Relaxed structures from a DFT study of the 180° domain wall on (010) in polar orthorhombic (Pca21) Hf0.929Ti0.071O2

They can include metastable forms and reference structures, such as a clean host or a free molecule. Learned potentials proposed many of the starting structures, and made any amorphous part.

The alloy with the wall at one place (Hf52O112Ti4), relaxed in r2SCAN+rVV10:
168
Lattice="5.0275 5.2206 0.0004 -5.0275 5.2206 -0.0011 0.0052 -0.0021 34.9048" pbc="T T T"
O -1.189 1.364 0.226
O -3.694 6.475 0.232
O 1.331 6.466 0.22
O -1.183 6.582 0.216
Hf 0.109 2.777 1.149
Hf -2.397 5.048 1.146
Hf 2.632 5.047 1.163
Hf 0.101 8.006 1.151
O -3.067 3.296 2.115
O -0.526 4.557 2.091
O -0.509 9.806 2.072
O 2.021 3.251 2.221
O -0.565 1.946 2.859
O -3.004 5.931 2.887
O 1.944 5.905 2.856
O -0.603 7.188 2.879
Hf 0.132 0.192 3.808
Hf 0.096 5.399 3.829
Ti -2.376 7.629 3.778
Hf 2.623 7.657 3.826
O -1.202 9.02 4.716
O -1.163 3.845 4.765
O -3.683 4.004 4.771
O 1.349 4 4.772
O -3.62 6.66 5.125
O -1.131 1.216 5.185
O -1.158 6.459 5.177
O 1.364 6.609 5.187
Hf 0.122 2.787 6.116
Hf 2.609 5.033 6.109
Hf -2.411 5.065 6.126
Hf 0.074 8 6.11
O -3.1 3.299 7.1
O 1.924 3.307 7.135
O -0.582 4.543 7.107
O -0.583 9.752 7.09
O -0.568 1.933 7.837
O -3.105 5.914 7.828
O 1.947 5.895 7.841
O -0.58 7.144 7.837
Hf 0.098 0.17 8.799
Hf 0.121 5.389 8.811
Hf -2.404 7.66 8.816
Hf 2.617 7.67 8.794
O -1.145 3.832 9.776
O -3.662 4.007 9.77
O 1.374 4 9.838
O -1.15 9.054 9.771
O -1.151 1.228 10.182
O -1.145 6.441 10.178
O -3.66 6.614 10.193
O 1.368 6.622 10.179
Hf 0.098 2.775 11.146
Hf -2.41 5.06 11.142
Hf 0.097 8.002 11.145
Hf 2.633 5.069 11.16
O -3.11 3.318 12.127
O -0.571 4.539 12.11
O -0.547 9.791 12.088
O 1.982 3.267 12.229
O -0.624 1.928 12.828
O 1.883 5.925 12.826
O -3.062 5.947 12.863
O -0.66 7.177 12.851
Hf 0.1 0.191 13.805
Hf 0.059 5.402 13.824
Ti -2.413 7.641 13.768
Hf 2.588 7.663 13.82
O -1.231 9.022 14.706
O -1.196 3.845 14.76
O -3.713 4.006 14.771
O 1.317 4.003 14.759
O 1.375 1.436 15.122
O -1.163 1.224 15.177
O -1.189 6.466 15.173
O 1.334 6.611 15.182
Hf 0.098 2.792 16.108
Hf 2.581 5.032 16.102
Hf -2.438 5.066 16.121
Hf 0.044 8.007 16.106
O -3.115 3.296 17.096
O 1.932 3.283 17.094
O -0.583 4.564 17.073
O -0.588 9.777 17.059
O -3.117 5.895 17.85
O 1.93 5.887 17.848
O -0.588 1.957 17.851
O -0.595 7.173 17.856
Hf 0.048 0.185 18.792
Hf 0.065 5.402 18.799
Hf -2.458 7.657 18.814
Hf 2.564 7.66 18.799
O 1.274 3.854 19.736
O -1.242 3.982 19.735
O 3.79 3.983 19.733
O 1.262 9.091 19.792
O 1.302 1.355 20.2
O -1.202 6.468 20.192
O 3.819 6.469 20.18
O 1.305 6.587 20.185
Hf 0.005 2.783 21.111
Hf 2.534 5.045 21.113
Hf -2.499 5.053 21.117
Hf 0.005 8.004 21.13
O -1.881 8.469 22.037
O -1.864 3.273 22.061
O 0.678 4.537 22.074
O 0.622 9.795 22.2
O -1.825 5.887 22.822
O 3.244 5.871 22.839
O 0.692 7.15 22.824
O 0.617 1.903 22.852
Ti -0.03 0.213 23.739
Hf 0.019 5.387 23.791
Hf -2.518 7.639 23.772
Hf 2.531 7.659 23.802
O 1.291 3.818 24.729
O -1.231 3.993 24.729
O 3.842 4.037 24.675
O 1.286 9.032 24.798
O -1.234 1.378 25.131
O -3.799 6.38 25.093
O 1.276 6.422 25.146
O -1.252 6.611 25.144
Hf 0.026 2.755 26.091
Hf -2.51 5.046 26.085
Hf 2.58 5.047 26.079
Hf 0.02 8.001 26.096
O -1.809 3.283 27.05
O -1.834 8.482 27.01
O 0.736 4.504 27.069
O -4.364 4.556 27.184
O 0.696 1.872 27.795
O -1.766 5.893 27.77
O 3.311 5.872 27.796
O 0.756 7.129 27.769
Ti 0.034 0.182 28.726
Hf 0.058 5.384 28.748
Hf -2.477 7.634 28.737
Hf 2.583 7.644 28.765
O 3.879 4.024 29.645
O 1.334 3.817 29.71
O -1.184 3.98 29.698
O 1.329 9.045 29.703
O -1.19 1.359 30.113
O -3.756 6.391 30.058
O 1.312 6.434 30.12
O -1.22 6.605 30.117
Hf -2.476 5.035 31.046
Hf 2.6 5.04 31.046
Hf 0.065 8.012 31.043
Hf 0.058 2.763 31.06
O -1.798 3.263 32.012
O -4.312 4.543 32.033
O 0.734 4.531 32.035
O -1.793 8.491 31.997
O 0.737 1.931 32.788
O -1.791 5.87 32.791
O 3.241 5.874 32.795
O 0.717 7.16 32.787
Hf 0.082 5.387 33.74
Hf -2.428 7.641 33.73
Hf 2.581 7.645 33.739
Hf 0.077 0.169 33.752
O -1.144 3.846 34.673
O -3.659 3.974 34.678
O 1.378 3.959 34.728
O -1.148 9.066 34.671

The alloy with the wall at one place (Hf52O112Ti4), relaxed in r2SCAN+rVV10:
168
Lattice="5.0275 5.2206 -0.0011 -5.0275 5.2206 0.0004 -0.0051 -0.0022 34.9063" pbc="T T T"
O -3.75 6.472 0.238
O 1.272 6.469 0.244
O -1.233 6.581 0.241
O -1.236 1.362 0.254
Hf 0.059 2.787 1.166
Hf -2.465 5.043 1.165
Hf 2.568 5.059 1.173
Hf 0.07 8.001 1.186
O -3.077 3.249 2.096
O 1.931 3.277 2.115
O -0.611 4.537 2.129
O -0.553 9.797 2.256
O -0.549 1.904 2.905
O -3.172 5.871 2.893
O 1.892 5.889 2.876
O -0.622 7.152 2.88
Ti 0.102 0.214 3.792
Hf 0.049 5.388 3.846
Hf 2.588 7.64 3.829
Hf -2.462 7.661 3.855
O -3.773 4.04 4.733
O -1.223 3.819 4.785
O 1.299 3.995 4.784
O -1.218 9.032 4.854
O 3.868 6.38 5.147
O 1.303 1.381 5.184
O -1.208 6.423 5.2
O 1.32 6.612 5.199
Hf 0.043 2.756 6.148
Hf -2.511 5.049 6.135
Hf 2.579 5.047 6.14
Hf 0.048 8.002 6.151
O -3.127 3.264 7.068
O 1.877 3.284 7.106
O -0.668 4.506 7.124
O -0.597 9.777 7.241
O -0.63 1.873 7.848
O 1.833 5.894 7.823
O -0.688 7.13 7.824
O -3.244 5.875 7.851
Ti 0.036 0.184 8.781
Hf 0.011 5.385 8.804
Hf -2.513 7.646 8.821
Hf 2.544 7.634 8.792
O -3.812 4.026 9.704
O -1.268 3.818 9.761
O 1.254 3.981 9.751
O -1.259 9.045 9.765
O 3.824 6.389 10.112
O 1.259 1.361 10.169
O -1.243 6.437 10.176
O 1.288 6.606 10.173
Hf 0.008 2.764 11.112
Hf -2.53 5.042 11.101
Hf 2.542 5.035 11.103
Hf 0.004 8.013 11.101
O 1.863 3.264 12.069
O -0.652 4.543 12.073
O 1.863 8.494 12.052
O -0.661 9.754 12.105
O -0.666 1.928 12.834
O 1.863 5.872 12.846
O -3.176 5.874 12.85
O -0.653 7.165 12.852
Hf -0.015 0.169 13.816
Hf -0.009 5.389 13.787
Hf -2.522 7.643 13.793
Hf 2.504 7.646 13.787
O 1.212 3.844 14.729
O -1.306 3.969 14.726
O 1.206 9.066 14.727
O 3.713 3.961 14.792
O 1.24 1.358 15.179
O -1.273 6.466 15.193
O 3.751 6.469 15.179
O 1.246 6.581 15.184
Hf -0.044 2.787 16.109
Hf -2.568 5.042 16.106
Hf 2.447 5.047 16.124
Hf -0.052 7.99 16.111
O 0.565 4.584 17.035
O 0.585 9.773 17.05
O -1.901 3.294 17.075
O 3.062 3.246 17.182
O 0.66 1.964 17.84
O -1.965 5.927 17.848
O 3.14 5.902 17.814
O 0.623 7.162 17.82
Ti -2.596 7.624 18.737
Hf -0.038 0.173 18.788
Hf -0.074 5.409 18.772
Hf 2.463 7.654 18.786
O 1.259 3.797 19.678
O -1.287 3.999 19.731
O 3.737 3.997 19.733
O 1.221 9.062 19.724
O -1.306 1.385 20.147
O 1.19 6.433 20.146
O -3.813 6.454 20.138
O -1.349 6.656 20.088
Hf -0.015 2.775 21.071
Hf 2.477 5.029 21.07
Hf -2.559 5.062 21.087
Hf -0.065 8.005 21.076
O -1.869 3.295 22.061
O 3.162 3.304 22.096
O 0.641 4.528 22.05
O 0.64 9.76 22.067
O 0.638 1.92 22.798
O -1.865 5.91 22.79
O 3.139 5.892 22.8
O 0.625 7.15 22.798
Hf -0.062 0.165 23.771
Hf -0.04 5.387 23.759
Hf -2.565 7.656 23.778
Hf 2.468 7.666 23.753
O 1.208 3.83 24.734
O -1.307 4.004 24.731
O 1.203 9.049 24.735
O 3.711 3.996 24.799
O -1.31 1.398 25.139
O -3.825 6.438 25.139
O 1.208 6.445 25.143
O -1.31 6.611 25.155
Hf -0.039 2.779 26.105
Hf -2.56 5.056 26.103
Hf 2.453 5.066 26.121
Hf -0.039 7.992 26.106
O 0.606 4.566 27.049
O -1.86 3.314 27.087
O 0.629 9.757 27.068
O 3.105 3.264 27.192
O 0.718 1.953 27.813
O -1.907 5.943 27.824
O 3.202 5.921 27.786
O 0.683 7.146 27.789
Ti -2.557 7.636 28.73
Hf -0.002 0.177 28.785
Hf -0.041 5.409 28.765
Hf 2.498 7.66 28.78
O 1.292 3.798 29.672
O -1.254 4.003 29.727
O 3.768 4.001 29.726
O 1.253 9.063 29.716
O -1.275 1.384 30.143
O 1.222 6.441 30.139
O -3.781 6.462 30.134
O -1.316 6.657 30.082
Hf 0.013 2.782 31.067
Hf 2.505 5.029 31.065
Hf -2.529 5.062 31.079
Hf -0.037 8.011 31.069
O -1.869 3.281 32.038
O -4.383 4.562 32.035
O 0.644 4.551 32.019
O -1.858 8.513 32.074
O 0.658 1.95 32.816
O -1.854 5.896 32.801
O 3.16 5.88 32.816
O 0.644 7.173 32.812
Hf 0.001 0.182 33.758
Hf 0.005 5.399 33.754
Hf -2.504 7.656 33.784
Hf 2.516 7.655 33.75
O -1.209 3.857 34.689
O -3.727 3.982 34.695
O 1.307 3.982 34.695
O -1.199 9.086 34.762

The alloy with the wall at one place (Hf52O112Ti4), relaxed in r2SCAN+rVV10:
168
Lattice="5.0275 5.2206 0 -5.0275 5.2206 0 -0.0103 -0.0046 34.9063" pbc="T T T"
O -3.74 6.471 0.239
O 1.282 6.468 0.245
O -1.223 6.58 0.242
O -1.226 1.361 0.255
Hf 0.068 2.786 1.169
Hf -2.455 5.042 1.168
Hf 2.578 5.059 1.175
Hf 0.08 8.001 1.187
O -3.065 3.246 2.096
O 1.943 3.275 2.114
O -0.598 4.538 2.129
O -0.539 9.799 2.252
O -0.54 1.901 2.909
O -3.161 5.87 2.896
O 1.902 5.887 2.882
O -0.612 7.152 2.882
Ti 0.103 0.211 3.797
Hf 0.055 5.389 3.85
Hf 2.594 7.64 3.834
Hf -2.457 7.658 3.856
O -3.763 4.034 4.729
O -1.214 3.825 4.78
O 1.306 3.988 4.779
O -1.206 9.048 4.835
O 1.307 1.372 5.188
O -1.202 6.436 5.207
O 3.871 6.393 5.158
O 1.325 6.605 5.205
Hf 0.053 2.759 6.145
Hf -2.498 5.048 6.136
Hf 2.587 5.046 6.139
Hf 0.059 8.013 6.143
O -3.09 3.248 7.046
O 1.915 3.268 7.081
O -0.622 4.523 7.1
O -0.561 9.796 7.204
O -0.652 7.148 7.842
O -0.599 1.881 7.875
O -3.208 5.859 7.869
O 1.872 5.881 7.851
Ti -0.011 0.191 8.787
Hf 0.015 5.397 8.803
Hf -2.519 7.624 8.808
Hf 2.534 7.646 8.802
O 1.235 3.844 9.724
O -1.285 3.965 9.72
O 3.764 4.003 9.702
O 1.204 9.103 9.675
O 3.792 6.435 10.137
O 1.229 1.336 10.164
O -1.261 6.466 10.18
O 1.269 6.598 10.182
Hf -0.042 2.77 11.088
Hf -2.576 5.038 11.073
Hf 2.489 5.036 11.078
Hf -0.035 8.033 11.072
O -1.925 3.251 12.028
O 3.122 3.272 12.048
O 0.605 4.543 12.047
O 0.608 9.767 12.064
O 0.588 1.933 12.825
O -1.935 5.872 12.822
O 3.107 5.875 12.822
O 0.577 7.163 12.821
Hf -0.076 0.165 13.785
Hf -0.07 5.387 13.758
Hf -2.584 7.647 13.768
Hf 2.442 7.656 13.766
O 1.19 3.829 14.732
O -1.327 3.986 14.724
O 1.185 9.05 14.739
O 3.692 3.984 14.787
O -1.328 1.386 15.148
O -3.84 6.44 15.147
O 1.19 6.443 15.146
O -1.33 6.605 15.16
Hf -0.055 2.776 16.104
Hf -2.576 5.051 16.102
Hf 2.434 5.057 16.119
Hf -0.062 7.987 16.108
O 0.586 4.563 17.048
O -1.877 3.312 17.088
O 0.609 9.753 17.069
O 3.087 3.261 17.193
O 0.697 1.949 17.813
O -1.929 5.939 17.823
O 3.177 5.916 17.787
O 0.659 7.143 17.789
Ti -2.583 7.63 18.73
Hf -0.027 0.171 18.784
Hf -0.066 5.405 18.765
Hf 2.474 7.657 18.78
O 1.269 3.788 19.677
O -1.278 4.006 19.734
O 3.748 4.006 19.735
O 1.23 9.054 19.726
O -1.3 1.39 20.138
O -3.806 6.449 20.13
O 1.196 6.429 20.136
O -1.343 6.663 20.077
Hf -0.007 2.774 21.07
Hf 2.485 5.031 21.069
Hf -2.551 5.062 21.086
Hf -0.057 8.003 21.075
O 0.653 4.526 22.049
O -1.856 3.297 22.062
O 3.173 3.305 22.096
O -4.375 4.537 22.069
O 0.651 1.917 22.794
O -1.851 5.912 22.784
O 3.152 5.893 22.797
O 0.639 7.148 22.793
Hf -0.052 0.164 23.77
Hf -0.03 5.386 23.758
Hf -2.555 7.657 23.776
Hf 2.479 7.667 23.752
O 1.218 3.828 24.733
O -1.297 4.005 24.73
O 1.213 9.048 24.735
O 3.721 3.997 24.798
O -1.3 1.398 25.137
O -3.815 6.437 25.137
O 1.218 6.443 25.14
O -1.3 6.611 25.152
Hf -0.029 2.778 26.105
Hf -2.55 5.056 26.102
Hf 2.463 5.065 26.12
Hf -0.03 7.991 26.106
O 0.616 4.566 27.049
O -1.849 3.314 27.087
O 0.639 9.756 27.069
O 3.115 3.264 27.191
O 0.728 1.952 27.812
O -1.896 5.943 27.823
O 3.213 5.921 27.786
O 0.694 7.145 27.788
Ti -2.546 7.636 28.73
Hf 0.008 0.176 28.785
Hf -0.031 5.409 28.765
Hf 2.509 7.659 28.781
O 1.302 3.797 29.672
O -1.244 4.002 29.727
O 3.778 4 29.726
O 1.263 9.062 29.717
O -1.265 1.384 30.142
O 1.232 6.44 30.138
O -3.77 6.461 30.133
O -1.306 6.657 30.081
Hf 0.023 2.781 31.067
Hf 2.515 5.028 31.066
Hf -2.519 5.061 31.08
Hf -0.026 8.01 31.07
O -1.859 3.28 32.038
O -4.373 4.561 32.035
O 0.654 4.55 32.02
O -1.848 8.512 32.074
O 0.668 1.949 32.816
O -1.844 5.896 32.802
O 3.17 5.879 32.818
O 0.654 7.172 32.813
Hf 0.011 0.181 33.759
Hf 0.014 5.398 33.755
Hf -2.494 7.656 33.785
Hf 2.526 7.655 33.753
O -1.204 3.853 34.69
O -3.723 3.979 34.696
O 1.312 3.978 34.696
O -1.195 9.083 34.762

The alloy with the wall at one place (Hf52O112Ti4), relaxed in r2SCAN+rVV10:
168
Lattice="5.0275 5.2206 0 -5.0275 5.2206 0 -0.0103 -0.0046 34.9063" pbc="T T T"
O -1.176 1.363 0.248
O -3.689 6.472 0.232
O 1.332 6.47 0.238
O -1.172 6.582 0.235
Hf 0.121 2.788 1.161
Hf -2.403 5.044 1.16
Hf 2.631 5.06 1.167
Hf 0.132 8.003 1.181
O -3.014 3.25 2.09
O 1.994 3.278 2.109
O -0.548 4.539 2.123
O -0.489 9.798 2.252
O -0.485 1.905 2.898
O -3.108 5.873 2.887
O 1.957 5.891 2.871
O -0.557 7.152 2.873
Ti 0.168 0.214 3.787
Hf 0.116 5.388 3.841
Hf 2.655 7.641 3.824
Hf -2.395 7.662 3.849
O -3.705 4.042 4.728
O -1.154 3.819 4.781
O 1.369 3.997 4.779
O -1.149 9.032 4.849
O -1.091 1.16 5.141
O -1.139 6.423 5.194
O -3.656 6.603 5.179
O 1.389 6.614 5.193
Hf 0.113 2.757 6.142
Hf 2.649 5.048 6.136
Hf -2.441 5.05 6.13
Hf 0.118 8.002 6.147
O -3.058 3.266 7.064
O 1.945 3.287 7.104
O -0.6 4.506 7.122
O -0.529 9.776 7.241
O -0.559 1.874 7.839
O -3.176 5.877 7.844
O 1.905 5.898 7.817
O -0.618 7.127 7.817
Ti 0.115 0.184 8.776
Hf 0.09 5.382 8.799
Hf -2.436 7.648 8.816
Hf 2.623 7.637 8.786
O -3.734 4.034 9.702
O -1.188 3.811 9.767
O 1.333 3.988 9.759
O -1.185 9.034 9.769
O -1.122 1.161 10.102
O -1.163 6.427 10.165
O -3.686 6.592 10.166
O 1.371 6.614 10.166
Hf 0.086 2.763 11.117
Hf -2.453 5.045 11.102
Hf 2.622 5.04 11.103
Hf 0.082 8.008 11.099
O -3.11 3.289 12.072
O 1.91 3.289 12.105
O -0.602 4.527 12.099
O -0.595 9.744 12.112
O -0.605 1.911 12.816
O -3.111 5.897 12.83
O 1.932 5.888 12.831
O -0.586 7.14 12.823
Hf 0.089 0.162 13.805
Hf 0.1 5.38 13.79
Hf -2.414 7.651 13.796
Hf 2.595 7.659 13.791
O -1.161 3.825 14.761
O -3.674 3.99 14.754
O 1.36 3.985 14.81
O -1.164 9.047 14.767
O -1.166 1.231 15.176
O -1.157 6.438 15.167
O -3.671 6.602 15.189
O 1.355 6.605 15.177
Hf 0.091 2.772 16.134
Hf -2.415 5.05 16.128
Hf 2.622 5.051 16.141
Hf 0.087 7.994 16.138
O -3.086 3.296 17.095
O -0.552 4.551 17.076
O -0.528 9.801 17.056
O 1.998 3.247 17.184
O -0.6 1.938 17.846
O 1.904 5.902 17.835
O -3.051 5.936 17.874
O -0.645 7.185 17.861
Hf 0.076 0.174 18.803
Hf 0.042 5.417 18.803
Ti -2.474 7.627 18.765
Hf 2.58 7.647 18.808
O 1.304 3.82 19.691
O 3.773 3.942 19.677
O -1.227 3.978 19.719
O 1.282 9.077 19.719
O 1.333 1.39 20.132
O 3.835 6.447 20.178
O -1.23 6.487 20.163
O 1.307 6.577 20.175
Hf 0.033 2.787 21.072
Hf 2.532 5.009 21.065
Hf -2.501 5.054 21.087
Hf -0.008 8.005 21.07
O -1.853 3.275 22.037
O -4.383 4.569 22.031
O 0.659 4.554 22.032
O -1.845 8.501 22.068
O 0.654 1.938 22.812
O -1.865 5.882 22.826
O 3.147 5.873 22.821
O 0.632 7.172 22.819
Hf -0.025 0.17 23.767
Hf -0.003 5.393 23.762
Hf -2.524 7.652 23.778
Hf 2.506 7.66 23.754
O 1.252 3.837 24.726
O -1.263 3.994 24.724
O 1.247 9.059 24.724
O 3.755 3.989 24.789
O -1.265 1.393 25.14
O -3.781 6.444 25.139
O 1.254 6.451 25.144
O -1.264 6.608 25.161
Hf 0.007 2.78 26.1
Hf -2.514 5.057 26.097
Hf 2.5 5.064 26.116
Hf 0.008 7.995 26.102
O 0.651 4.568 27.043
O -1.816 3.315 27.08
O -4.353 4.538 27.062
O -1.876 8.486 27.186
O 0.763 1.955 27.809
O -1.862 5.942 27.821
O 3.248 5.92 27.783
O 0.729 7.149 27.785
Ti -2.508 7.635 28.725
Hf 0.048 0.179 28.78
Hf 0.009 5.412 28.761
Hf 2.549 7.659 28.777
O 1.344 3.799 29.666
O -1.202 4.003 29.721
O 3.82 4.002 29.721
O 1.305 9.065 29.711
O -1.223 1.385 30.137
O 1.274 6.442 30.133
O -3.728 6.463 30.128
O -1.264 6.658 30.076
Hf 0.067 2.783 31.061
Hf 2.558 5.03 31.06
Hf -2.475 5.063 31.074
Hf 0.017 8.011 31.064
O -1.813 3.283 32.032
O -4.327 4.562 32.029
O 0.7 4.551 32.014
O -1.803 8.514 32.068
O 0.716 1.951 32.81
O -1.796 5.897 32.795
O 3.218 5.881 32.811
O 0.702 7.175 32.806
Hf 0.064 5.4 33.749
Hf 2.575 7.656 33.747
Hf 0.06 0.183 33.753
Hf -2.445 7.657 33.779
O -1.154 3.855 34.683
O -3.672 3.982 34.689
O 1.363 3.981 34.689
O -1.143 9.085 34.756

The alloy with the wall at one place (Hf52O112Ti4), relaxed in r2SCAN+rVV10:
168
Lattice="5.0275 5.2206 0 -5.0275 5.2206 0 -0.0103 -0.0046 34.9063" pbc="T T T"
O -3.691 6.473 0.235
O 1.331 6.471 0.241
O -1.173 6.583 0.239
O -1.177 1.364 0.251
Hf 0.119 2.789 1.162
Hf -2.405 5.044 1.161
Hf 2.629 5.061 1.169
Hf 0.131 8.004 1.182
O -3.015 3.25 2.092
O 1.993 3.278 2.111
O -0.549 4.539 2.125
O -0.49 9.799 2.254
O -0.485 1.905 2.901
O -3.108 5.873 2.889
O 1.957 5.891 2.874
O -0.557 7.153 2.876
Ti 0.167 0.215 3.789
Hf 0.115 5.389 3.842
Hf 2.654 7.642 3.825
Hf -2.396 7.662 3.85
O -3.706 4.042 4.729
O -1.155 3.82 4.782
O 1.367 3.997 4.781
O -1.15 9.033 4.85
O -1.091 1.161 5.143
O -1.139 6.424 5.197
O -3.656 6.603 5.181
O 1.389 6.614 5.196
Hf 0.112 2.758 6.143
Hf 2.649 5.048 6.136
Hf -2.442 5.05 6.131
Hf 0.118 8.002 6.147
O -3.058 3.265 7.065
O 1.945 3.287 7.105
O -0.601 4.506 7.124
O -0.529 9.776 7.241
O -0.557 1.875 7.841
O -3.174 5.877 7.846
O 1.906 5.896 7.819
O -0.616 7.128 7.819
Ti 0.116 0.184 8.777
Hf 0.09 5.382 8.799
Hf -2.435 7.647 8.816
Hf 2.624 7.636 8.786
O -3.734 4.034 9.704
O -1.189 3.81 9.768
O 1.333 3.988 9.761
O -1.185 9.034 9.771
O -1.12 1.159 10.103
O -1.162 6.426 10.166
O -3.685 6.593 10.166
O 1.372 6.614 10.167
Hf 0.085 2.762 11.117
Hf -2.453 5.045 11.102
Hf 2.622 5.04 11.103
Hf 0.082 8.007 11.099
O -3.114 3.291 12.075
O 1.905 3.292 12.11
O -0.606 4.523 12.103
O -0.599 9.741 12.115
O -0.606 1.908 12.813
O -3.111 5.898 12.828
O 1.931 5.889 12.829
O -0.587 7.137 12.821
Hf 0.092 0.16 13.803
Hf 0.104 5.377 13.789
Hf -2.41 7.651 13.794
Hf 2.598 7.66 13.789
O -1.157 3.818 14.767
O -3.672 3.994 14.76
O 1.364 3.992 14.821
O -1.16 9.041 14.772
O -1.163 1.223 15.171
O -1.153 6.43 15.164
O -3.667 6.609 15.185
O 1.358 6.613 15.171
Hf 0.092 2.769 16.135
Hf -2.415 5.053 16.131
Hf 2.622 5.058 16.147
Hf 0.087 7.991 16.137
O -3.117 3.311 17.119
O -0.576 4.534 17.098
O -0.554 9.785 17.077
O 1.974 3.261 17.22
O -0.628 1.922 17.819
O 1.879 5.918 17.816
O -0.666 7.169 17.844
O -3.065 5.94 17.852
Hf 0.097 0.183 18.792
Hf 0.058 5.394 18.814
Ti -2.418 7.634 18.76
Hf 2.586 7.655 18.81
O -1.196 3.838 19.748
O 1.318 3.995 19.748
O -1.231 9.014 19.703
O -3.716 3.999 19.759
O -3.653 6.65 20.109
O -1.162 1.213 20.169
O -1.188 6.459 20.166
O 1.333 6.601 20.171
Hf 0.097 2.784 21.096
Hf 2.582 5.022 21.093
Hf -2.438 5.057 21.109
Hf 0.047 7.998 21.097
O -3.098 3.277 22.065
O 1.931 3.275 22.082
O -0.578 4.557 22.066
O -0.593 9.758 22.068
O -0.576 1.944 22.839
O -3.115 5.886 22.834
O 1.933 5.874 22.841
O -0.59 7.165 22.853
Hf 0.051 0.173 23.796
Hf 0.068 5.395 23.792
Hf -2.455 7.647 23.799
Hf 2.581 7.652 23.776
O 1.286 3.848 24.732
O -1.231 3.975 24.721
O 1.28 9.073 24.724
O 3.786 3.964 24.778
O -1.201 1.246 25.177
O -1.201 6.47 25.194
O -3.716 6.576 25.172
O 1.32 6.585 25.178
Hf 0.029 2.788 26.105
Hf -2.497 5.044 26.102
Hf 2.525 5.052 26.121
Hf 0.025 7.997 26.105
O -4.369 4.557 27.046
O 0.64 4.587 27.031
O -1.828 3.295 27.067
O -1.889 8.47 27.171
O 0.739 1.969 27.835
O -1.889 5.931 27.847
O 3.22 5.904 27.814
O 0.703 7.166 27.815
Ti -2.509 7.626 28.73
Hf 0.046 0.18 28.786
Hf 0.013 5.413 28.769
Hf 2.547 7.656 28.784
O 1.343 3.808 29.668
O -1.202 3.997 29.718
O 3.82 3.993 29.719
O 1.305 9.071 29.712
O -1.219 1.38 30.147
O 1.278 6.446 30.144
O -3.724 6.469 30.134
O -1.26 6.651 30.089
Hf 0.068 2.784 31.063
Hf 2.56 5.028 31.062
Hf -2.474 5.063 31.076
Hf 0.019 8.012 31.066
O -1.816 3.282 32.033
O -4.329 4.564 32.03
O 0.697 4.553 32.015
O -1.802 8.515 32.071
O 0.713 1.953 32.814
O -1.799 5.896 32.801
O 3.214 5.879 32.817
O 0.698 7.177 32.812
Hf 2.574 7.656 33.748
Hf 0.058 0.184 33.755
Hf 0.062 5.402 33.752
Hf -2.446 7.657 33.781
O -1.156 3.855 34.685
O -3.674 3.982 34.692
O 1.361 3.982 34.691
O -1.145 9.085 34.758
